Relaxed structures: P42/mnm SnO2(100) on Fm-3m CaO(100)

3 cells of SnO2(100) on 4 of CaO(100), with [010] along [001]; the film is strained by +0.9% and −0.3% in the plane and −0.4% along its normal. The learned potential PET-MAD placed the film on the substrate, for up to three pairs of terminations. DFT then relaxed up to 6 Å on each side of the interface, with the rest of the substrate held and the rest of the film rigid, and the same atoms of each slab alone.

The strained slab of P42/mnm SnO2(100) alone (48 O and 24 Sn atoms), relaxed in r2SCAN+rVV10:
72
Lattice="3.3892 3.3892 0 -6.7783 6.7783 0 0 0 32" pbc="T T F"
O 1.935 3.013 6.668
O -0.324 5.272 6.667
O -2.583 7.532 6.668
Sn 1.231 4.568 7.702
Sn -1.028 6.827 7.702
Sn -3.288 9.087 7.702
O -0.244 0.834 8.563
O -2.503 3.094 8.563
O -4.763 5.353 8.563
O 0.265 3.602 9.197
O -1.995 5.861 9.197
O -4.254 8.121 9.197
Sn 0.711 1.788 10.09
Sn -1.549 4.048 10.091
Sn -3.808 6.307 10.09
O -1.079 2.258 11.006
O -3.338 4.518 11.006
O -5.598 6.777 11.006
O 1.749 2.827 11.529
O -0.511 5.086 11.529
O -2.77 7.345 11.529
Sn 1.273 4.61 12.448
Sn -0.987 6.869 12.448
Sn -3.246 9.129 12.448
O -0.34 0.741 13.383
O -2.6 3.001 13.383
O -4.859 5.26 13.383
O 0.225 3.566 13.882
O -2.034 5.825 13.882
O -4.294 8.084 13.882
Sn 0.708 1.784 14.817
Sn -1.552 4.044 14.817
Sn -3.811 6.303 14.817
O -1.07 2.262 15.748
O -3.33 4.521 15.748
O -5.589 6.781 15.748
O 1.755 2.828 16.251
O -0.505 5.087 16.251
O -2.764 7.346 16.251
Sn 1.273 4.61 17.184
Sn -0.987 6.869 17.184
Sn -3.246 9.129 17.184
O -0.34 0.741 18.118
O -2.6 3.001 18.118
O -4.859 5.26 18.118
O 0.225 3.566 18.618
O -2.034 5.825 18.618
O -4.294 8.084 18.618
Sn 0.708 1.784 19.552
Sn -1.552 4.044 19.552
Sn -3.811 6.303 19.552
O -1.074 2.262 20.472
O -3.334 4.522 20.472
O -5.593 6.781 20.472
O 1.746 2.824 20.998
O -0.513 5.083 20.998
O -2.773 7.343 20.998
Sn 1.277 4.614 21.914
Sn -0.983 6.873 21.914
Sn -3.242 9.133 21.914
O -0.302 0.775 22.81
O -2.562 3.035 22.81
O -4.821 5.294 22.81
O 0.319 3.653 23.439
O -1.94 5.912 23.439
O -4.2 8.172 23.439
Sn 0.671 1.745 24.306
Sn -1.589 4.005 24.306
Sn -3.848 6.264 24.306
O -0.878 2.455 25.345
O -3.137 4.715 25.345
O -5.397 6.974 25.345
